Relaxed structures: amorphous Al51Y31Hf18 oxide

A learned potential made each cell by melting and quenching, and DFT then relaxed it at 0 K.

A cell of the glass, with its volume free (Al20Hf7O62Y12), relaxed in r2SCAN+rVV10:
101
Lattice="10.7531 0 0 0 10.7531 0 0 0 10.7531" pbc="T T T"
O 3.19 4.897 0.013
O 2.16 9.954 0.028
Al 10.666 6.704 0.29
O 1.711 7.009 0.262
Al 8.632 8.377 0.348
O 6.424 1.438 0.475
O 0.408 4.905 0.541
O 3.545 1.74 0.7
O 10.467 8.513 0.671
Y 4.653 10.552 0.735
O 8.976 6.575 0.928
O 0.896 2.348 1.104
O 9.801 0.554 1.343
O 7.932 3.997 1.348
Al 5.013 7.157 1.296
Al 6.958 2.599 1.653
Hf 2.215 5.559 1.784
Al 2.501 2.391 1.89
O 8.238 9.157 1.894
O 5.393 8.717 2.117
O 6.126 6.187 2.432
O 3.534 6.991 2.36
Al 0.043 1.511 2.501
Y 9.436 5.023 2.619
O 5.622 3.202 2.669
O 2.705 3.892 2.732
O 0.592 6.306 2.7
Al 8.684 10.695 2.725
O 7.686 1.51 2.953
Y 10.613 8.334 2.985
O 4.271 10.738 3.023
O 1.836 9.203 3.154
O 1.8 1.405 3.283
O 10.015 2.849 3.37
Al 6.072 4.727 3.423
Y 7.057 8.063 3.456
Hf 3.804 8.835 3.589
O 10.426 10.676 3.566
O 8.955 6.95 3.764
Y 5.268 1.541 4.1
O 7.721 4.272 4.067
Al 8.475 2.657 4.19
O 7.974 9.949 4.273
Al 1.39 10.51 4.327
Al 2.007 2.264 4.892
O 5.389 8.362 4.851
O 5.385 4.928 5.052
O 3.679 2.225 5.407
O 1.513 3.795 5.444
Al 9.668 6.821 5.374
O 0.169 8.02 5.434
O 2.775 9.76 5.384
O 1.048 0.972 5.619
O 8.061 1.936 5.683
O 9.711 5.102 5.655
O 5.801 0.415 5.816
O 3.391 6.949 5.801
Hf 7.74 0.004 6.054
Y 3.427 4.774 6.118
Y 7.294 5.325 6.281
O 8.382 7.273 6.449
Al 4.867 7.718 6.387
Al 0.233 4.296 6.518
Y 1.866 8.089 6.811
Y 4.036 0.289 7.003
O 9.524 10.505 6.968
O 1.259 5.618 7.201
O 10.22 2.822 7.266
O 5.841 6.729 7.474
Hf 0.35 0.869 7.565
O 4.481 8.953 7.622
O 7.259 9.567 7.774
O 2.294 1.134 7.988
O 7.718 4.294 8.017
Y 9.336 8.424 8.056
Al 8.78 2.939 8.318
O 3.723 4.566 8.303
O 0.6 9.621 8.509
O 7.662 1.54 8.729
O 2.626 7.383 8.733
O 4.868 1.366 8.795
Hf 5.804 8.138 9.092
O 1.256 3.638 9.176
Hf 1.629 5.623 9.211
Al 7.568 10.576 9.214
O 10.515 6.642 9.252
Y 3.084 2.504 9.435
O 10.727 1.39 9.541
Al 6.185 2.13 9.618
O 7.765 7.594 9.669
Al 4.64 5.016 9.761
O 9.256 3.551 9.886
O 8.981 9.818 9.922
O 5.86 3.793 9.973
O 6.24 9.866 10.088
Y 7.779 5.201 10.222
Al 2.584 8.332 10.226
Al 0.103 3.168 10.439
O 5.593 6.36 10.424
Hf 0.191 10.406 10.516
O 4.29 8.356 10.638

A cell of the glass, with its volume free (Al20Hf7O62Y12), relaxed in r2SCAN+rVV10:
101
Lattice="10.7061 0 0 0 10.7061 0 0 0 10.7061" pbc="T T T"
Hf 10.225 6.306 0.156
Al 6.914 7.797 0.227
O 9.334 4.023 0.257
Y 2.406 4.373 0.402
O 6.9 0.356 0.613
O 1.595 10.564 0.711
O 5.674 6.596 0.765
O 6.47 3.212 0.93
Y 8.452 2.002 1.057
Y 7.572 5.091 1.302
Al 2.239 8.52 1.303
O 1.568 2.4 1.434
O 0.406 8.151 1.373
O 4.368 1.834 1.479
O 0.8 5.324 1.603
O 2.895 6.807 1.595
O 7.59 8.582 1.615
O 9.567 10.474 1.672
O 3.872 4.491 2.033
O 9.212 6.308 2.013
Hf 2.841 0.903 2.235
Al 5.186 3.293 2.198
Al 4.659 6.105 2.192
Al 7.104 10.207 2.251
O 3.073 9.52 2.529
Hf 9.388 8.127 2.839
Y 0.06 3.538 2.902
O 8.559 3.475 2.868
O 6.074 5.113 2.896
Al 1.802 6.102 2.903
O 7.769 1.064 2.993
O 5.681 9.871 3.297
Al 9.598 0.1 3.454
O 4.43 7.138 3.582
Al 4.282 8.888 3.656
O 5.697 2.699 3.776
O 8.251 9.586 3.796
O 1.77 4.622 3.908
O 0.002 9.428 3.862
O 3.149 1.456 4.025
O 10.449 1.53 4.028
Al 7.505 2.527 4.05
O 1.683 7.232 4.252
Al 6.016 4.942 4.646
O 9.543 7.163 4.584
O 10.44 3.779 5.285
O 7.282 3.889 5.311
O 4.422 4.531 5.305
O 6.517 6.475 5.304
Y 6.756 10.15 5.25
Hf 4.278 2.416 5.371
O 4.074 8.936 5.413
O 8.237 1.525 5.495
Al 1.464 4.069 5.544
Hf 0.352 8.268 5.53
Y 3.469 6.575 5.597
Al 9.925 2.104 5.682
O 5.61 1.064 5.932
Y 8.82 5.449 6.024
O 2.448 2.793 6.23
O 1.533 10.191 6.153
Al 2.925 9.32 6.661
O 1.852 5.266 6.752
O 9.832 9.477 6.809
Al 6.286 7.035 6.916
O 10.38 6.837 6.985
O 2.028 7.804 6.994
O 6.562 8.822 7.031
O 10.466 1.61 7.276
Y 7.072 2.431 7.259
Al 0.331 10.672 7.345
O 8.876 3.736 7.527
O 4.993 2.926 7.634
O 7.689 6.377 7.649
O 4.694 6.688 7.555
Al 1.079 6.372 8.028
Y 3.117 3.919 8.063
O 3.82 9.738 8.121
Y 8.927 8.009 8.258
Al 5.571 9.559 8.296
O 6.205 0.437 8.611
O 1.064 10.364 8.945
Hf 9.948 3.245 9.115
O 10.604 5.283 9.12
O 2.336 5.917 9.275
O 7.973 2.055 9.424
O 1.383 3.083 9.443
Al 2.747 10.15 9.539
O 10.669 7.914 9.642
O 5.975 8.507 9.641
O 8.769 9.831 9.565
Al 7.561 0.331 9.693
Y 4.208 6.885 9.693
O 3.145 1.138 9.878
O 4.235 4.155 9.967
Y 5.174 2.155 10.07
O 10.319 1.396 10.374
O 8.253 6.781 10.367
O 3.042 8.665 10.428
Al 1.403 1.57 10.451
Hf 10.494 9.824 10.67

A cell of the glass, with its volume free (Al20Hf7O62Y12), relaxed in r2SCAN+rVV10:
101
Lattice="10.7498 0 0 0 10.7498 0 0 0 10.7498" pbc="T T T"
Y 8.539 3.845 0.005
O 2.764 7.617 0.199
O 7.61 7.718 0.213
O 9.656 10.317 0.261
O 5.1 2.382 0.448
Al 0.619 10.528 0.441
O 1.042 1.444 0.883
Y 3.031 2.901 0.947
O 6.876 4.862 0.896
O 1.621 5.251 0.96
Y 3.443 9.739 0.965
O 9.715 5.988 1.125
O 5.62 9.829 1.111
O 7.975 1.124 1.19
O 10.263 3.27 1.342
Al 8.647 7.328 1.595
O 1.35 9.687 1.767
Hf 3.13 6.634 1.861
O 5.199 6.748 1.859
Al 8.933 10.417 1.929
O 3.807 4.628 2.13
O 9.674 8.633 2.089
Y 6.011 1.125 2.184
O 3.542 0.93 2.257
Al 0.218 2.113 2.55
Hf 5.973 5.071 2.694
O 3.614 8.51 2.732
Y 0.202 5.073 2.788
Al 0.533 8.584 2.833
O 7.592 6.837 2.93
O 1.341 7.002 2.877
O 10.069 0.635 2.988
O 1.766 3.086 3.051
Y 5.874 8.521 3.053
O 7.683 9.949 3.085
O 5.452 3.112 3.255
Al 3.498 0.415 3.942
O 10.085 3.242 4.005
Hf 3.59 3.606 4.007
O 7.581 4.641 4.044
O 5.19 10.553 4.021
O 4.605 5.546 4.275
O 7.443 1.673 4.388
O 9.965 6.295 4.469
O 0.002 8.937 4.502
Al 8.319 3.162 4.591
Al 8.163 6.305 4.614
Y 9.07 10.38 4.771
O 3.923 1.842 4.978
O 2.313 10.396 5.003
O 6.955 7.709 5.277
Al 0.173 7.455 5.435
O 1.968 7.304 5.54
Hf 5.811 1.143 5.575
Al 10.666 3.209 5.745
O 4.451 8.156 5.662
Al 2.833 8.872 5.702
O 2.948 4.332 5.776
Hf 3.697 6.193 5.928
O 1.049 1.966 5.992
O 7.308 10.446 6.129
O 8.989 2.94 6.237
Al 6.046 9.071 6.292
O 8.183 5.788 6.387
Al 1.389 0.338 6.591
O 4.861 10.386 6.716
O 0.469 4.434 6.849
Al 6.835 6.72 6.878
O 10.32 10.687 6.948
O 10.221 7.684 7.034
O 5.367 5.799 7.054
O 6.262 2.166 7.208
O 2.254 9.338 7.323
Y 8.35 1.389 7.605
Y 2.27 3.219 7.64
O 2.609 1.035 7.754
O 6.611 8.215 7.771
Y 9.767 5.634 7.901
O 3.033 6.374 8.05
Al 3.768 10.516 8.121
Al 4.552 5.633 8.627
Y 9.975 9.223 8.608
O 4.308 3.906 8.745
Hf 2.233 7.998 9.067
O 8.037 10.399 9.073
O 5.014 0.51 9.201
Hf 5.528 2.364 9.244
O 7.949 5.444 9.272
O 3.904 9.15 9.314
O 0.344 7.072 9.465
O 9.886 1.801 9.557
O 7.495 2.254 9.574
O 1.152 9.729 9.714
O 1.966 3.004 9.795
O 10.475 4.41 9.754
O 5.345 6.625 9.771
Y 6.159 9.143 9.768
Al 8.564 0.844 10.317
Al 0.362 2.75 10.422
Al 6.857 6.192 10.444
Al 0.318 5.804 10.687

A cell of the glass, with its volume free (Al20Hf7O62Y12), relaxed in r2SCAN+rVV10:
101
Lattice="10.6951 0 0 0 10.6951 0 0 0 10.6951" pbc="T T T"
O 8.339 9.425 0.247
Hf 9.772 0.312 0.433
Y 4.078 3.04 0.372
O 5.209 5.157 0.575
Hf 1.589 8.741 0.605
Al 0.414 3.162 0.699
O 4.699 8.123 0.775
O 1.037 0.031 0.922
Al 6.343 1.239 1.001
O 8.101 1.437 1.112
O 1.034 4.759 1.332
O 8.448 5.533 1.409
Al 4.612 6.499 1.506
O 6.277 10.242 1.696
O 4.143 0.831 1.815
O 10.478 1.962 1.849
O 5.913 2.819 1.757
Al 7.822 9.455 1.934
Al 4.575 9.694 1.984
O 2.983 6.328 2.074
O 0.542 7.79 2.065
O 2.803 9.384 2.132
O 3.085 3.292 2.527
Y 1.994 0.939 2.645
Y 7.016 4.551 2.614
O 9.187 10.409 2.606
Al 8.712 1.725 2.811
Al 2.157 4.813 2.76
O 8.003 8.05 2.908
Y 9.76 6.405 2.971
O 5.512 6.308 3.075
O 8.871 3.444 3.402
Y 4.851 2.19 3.555
Y 2.276 7.903 3.62
O 4.912 8.866 3.625
O 7.04 1.529 3.775
O 0.625 4.738 3.861
Al 9.976 10.263 4.191
O 7.899 5.873 4.324
O 1.001 9.939 4.293
O 2.791 5.623 4.381
Hf 6.722 7.63 4.399
O 1.249 2.099 4.49
O 5.404 4.134 4.525
Al 4.524 5.666 4.466
O 3.883 0.517 4.573
O 9.465 1.214 4.554
Hf 10.309 3.192 4.825
O 0.458 7.127 4.88
Al 5.065 9.981 5.008
O 6.868 9.723 5.11
Al 1.234 5.596 5.476
O 5.011 6.927 5.582
Hf 7.665 1.304 5.713
O 9.484 9.399 5.662
O 2.632 8.262 5.829
Y 2.37 1.136 6.094
O 3.483 3.262 6.165
Al 5.204 3.545 6.223
O 10.442 4.754 6.246
Hf 0.736 8.799 6.208
O 5.839 1.918 6.315
O 7.519 7.509 6.297
O 8.664 2.941 6.367
Y 8.147 5.376 6.489
Al 4.099 7.929 6.713
Al 8.001 9.174 6.694
O 4.711 9.59 6.701
O 2.371 5.604 6.918
O 6.097 4.749 7.044
O 7.559 0.109 7.329
O 1.22 10.375 7.258
O 1.006 2.466 7.455
O 0.637 7.565 7.826
Hf 2.587 3.651 7.941
O 3.36 1.485 8.149
Y 5.416 0.564 8.23
O 8.646 8.603 8.345
Y 9.905 3.307 8.374
Al 2.047 6.538 8.422
O 3.913 7.314 8.425
O 8.135 4.853 8.766
O 1.298 4.928 8.987
Al 10.164 8.086 9.048
O 4.149 4.047 9.075
Y 5.824 5.435 9.088
O 5.876 9.239 9.234
Y 1.615 0.626 9.255
O 10.13 1.47 9.614
Al 7.434 8.564 9.68
Al 4.348 8.543 9.76
O 0.131 9.414 9.933
O 3.004 9.62 9.913
O 5.619 1.538 10.136
O 9.993 6.721 10.121
O 7.216 6.883 10.051
O 1.874 7.013 10.18
Al 8.607 5.634 10.344
O 10.008 4.179 10.414
Al 0.681 5.619 10.506
O 1.889 2.544 10.551

A cell of the glass, with its volume free (Al20Hf7O62Y12), relaxed in r2SCAN+rVV10:
101
Lattice="10.7348 0 0 0 10.7348 0 0 0 10.7348" pbc="T T T"
Y 8.347 5.585 0.396
Hf 2.992 9.241 0.407
O 9.26 9.365 0.445
O 10.133 6.973 0.46
O 5.829 5.025 0.604
O 1.056 2.161 0.758
O 2.645 5.545 0.837
O 6.943 10.486 0.82
O 5.309 2.654 0.988
Al 2.066 3.773 0.964
Al 1.003 6.3 1.032
Al 8.671 0.181 1.101
Hf 9.86 2.944 1.315
O 0.428 4.575 1.258
O 3.075 0.394 1.406
Al 1.111 0.468 1.606
O 8.066 3.752 1.808
Y 4.416 6.531 1.929
Al 6.295 3.921 2.021
O 9.906 0.998 2.128
Hf 9.737 8.221 2.173
O 3.191 8.382 2.232
Hf 4.3 1.691 2.423
O 0.679 9.382 2.437
Al 6.654 9.723 2.364
O 2.801 3.207 2.534
O 8.593 6.477 2.623
O 6.185 8.051 2.565
O 0.731 6.832 2.746
O 8.397 9.817 2.818
O 5.486 0.086 3.1
O 6.003 5.403 3.088
O 1.382 0.859 3.343
O 5.717 2.912 3.38
Al 7.022 6.761 3.398
O 10.469 3.41 3.542
Hf 2.119 8.087 3.859
Hf 1.528 2.641 4.033
O 3.381 6.394 4.069
Y 10.42 10.444 4.142
Y 10.138 5.667 4.176
O 9.734 8.229 4.316
O 3.669 1.539 4.572
O 3.888 8.924 4.82
Al 6.274 3.198 4.961
Hf 4.967 10.533 5.032
O 7.116 7.004 5.136
O 7.726 4.264 5.193
O 1.305 9.282 5.334
Al 2.759 5.462 5.413
O 1.185 6.299 5.437
O 6.964 1.666 5.482
O 2.425 3.738 5.539
Y 9.073 2.539 5.709
O 0.65 1.792 5.809
O 6.359 9.45 5.912
O 9.479 0.14 6.137
Al 3.627 2.223 6.246
O 10.479 4.233 6.237
Al 7.697 5.697 6.215
Y 5.084 7.536 6.235
Y 8.485 8.741 6.188
O 5.058 3.373 6.276
O 9.257 6.447 6.525
O 3.755 5.743 6.831
O 4.402 0.591 6.872
Al 0.202 5.953 6.99
Al 1.71 8.9 6.995
Al 0.131 0.682 7.122
Al 1.113 3.344 7.148
O 6.397 5.69 7.313
O 3.368 8.612 7.472
O 2.58 2.404 7.635
Y 6.381 1.687 7.686
Al 5.042 4.635 7.666
O 8.369 2.53 7.771
O 0.855 7.508 7.783
O 1.054 10.233 7.959
O 1.222 4.916 8.088
Al 4.619 9.823 8.22
O 0.139 2.053 8.336
O 5.634 8.194 8.335
O 8.95 9.024 8.282
O 6.143 10.649 8.702
O 5.484 3.288 8.809
Y 2.586 6.377 8.959
Al 9.348 2.512 9.198
O 4.564 5.515 9.218
Y 2.222 1.359 9.591
Al 5.567 6.932 9.618
Y 10.699 8.803 9.601
O 3.61 10.351 9.557
Y 7.351 9.236 9.708
O 9.417 3.947 10.167
O 7.212 7.08 10.153
O 3.126 3.285 10.357
Al 4.842 3.818 10.361
O 1.716 7.695 10.538
O 9.007 1.458 10.577
O 4.458 7.8 10.709
O 1.161 10.337 10.733

A cell of the glass, with its volume free (Al20Hf7O62Y12), relaxed in r2SCAN+rVV10:
101
Lattice="10.7644 0 0 0 10.7644 0 0 0 10.7644" pbc="T T T"
O 0.941 8.732 0.258
O 8.955 10.556 0.313
O 1.242 0.915 0.427
O 8.153 8.096 0.445
O 10.532 4.465 0.551
O 7.443 5.504 0.831
Al 7.245 9.662 0.843
Hf 2.333 2.52 1.102
Y 4.397 10.647 1.139
O 8.71 2.211 1.23
Al 3.484 5.657 1.258
O 5.712 8.873 1.465
O 6.111 3.111 1.559
Al 9.957 3.335 1.677
Al 1.414 7.923 1.755
Y 10.59 10.717 1.914
Al 6.307 4.814 2.003
O 3.02 7.29 2.006
O 6.923 0.247 2.127
O 2.59 4.349 2.062
Y 8.833 6.763 2.193
Al 7.234 1.963 2.274
O 4.952 5.857 2.3
O 3.457 1.501 2.41
O 0.243 6.8 2.403
O 0.578 2.51 2.466
O 9.416 4.37 2.935
Hf 4.868 7.866 2.939
O 9.247 8.988 2.911
O 1.21 9.274 2.927
O 3.895 9.689 3.169
Y 0.93 4.913 3.499
O 6.847 7.707 3.49
O 7.057 4.975 3.619
O 9.718 0.845 3.703
O 7.333 2.333 4.033
Al 2.429 9.846 4.052
Y 8.057 10.216 4.192
Y 3.621 2.332 4.328
Al 8.383 3.936 4.362
O 9.021 6.435 4.513
Al 7.291 6.447 4.576
Y 10.621 7.913 4.633
O 1.891 0.62 4.71
Hf 0.321 1.987 4.679
O 1.834 3.342 4.786
O 1.384 6.364 4.946
O 4.53 7.794 5.024
O 9.841 3.42 5.264
O 1.847 8.976 5.53
O 5.025 1.134 5.558
O 5.002 3.664 5.617
Al 6.419 2.4 5.67
O 9.823 9.773 5.771
O 7.195 9.075 5.983
O 7.554 3.942 6.067
O 6.581 6.489 6.167
Y 2.8 7.107 6.314
Al 5.759 8.083 6.272
O 0.217 1.495 6.73
Hf 0.902 10.356 6.677
O 7.393 1.54 6.894
O 9.964 7.596 6.945
Al 8.651 8.917 7.022
Al 4.339 0.831 7.175
Al 4.317 3.957 7.188
Al 6.898 5.119 7.168
O 2.674 0.367 7.382
Y 9.309 2.914 7.422
O 3.184 5.229 7.528
O 4.743 7.964 7.703
O 5.475 10.496 7.914
O 4.307 2.417 8.002
O 10.679 4.756 8.003
Al 9.663 6.239 8.02
O 5.56 4.768 8.239
O 8.649 10.291 8.213
Al 7.104 0.425 8.324
O 8.132 5.309 8.385
O 2.309 7.518 8.494
O 7.991 7.896 8.456
O 0.806 9.882 8.656
Y 1.476 1.491 9.079
Hf 3.945 6.272 9.147
Al 5.162 9.135 9.149
O 10.059 2.011 9.329
O 7.283 1.802 9.533
Al 2.016 8.869 9.583
O 10.098 6.703 9.685
Y 9.713 8.94 9.712
Hf 0.784 5.113 9.833
Hf 7.38 6.694 9.945
O 5.533 7.377 9.904
Y 5.398 3.013 10.015
O 1.9 3.408 9.977
O 3.605 9.477 10.029
O 6.382 10.104 10.104
Al 8.791 1.438 10.366
O 2.397 6.138 10.574
O 3.865 1.71 10.675
O 4.508 4.926 10.653
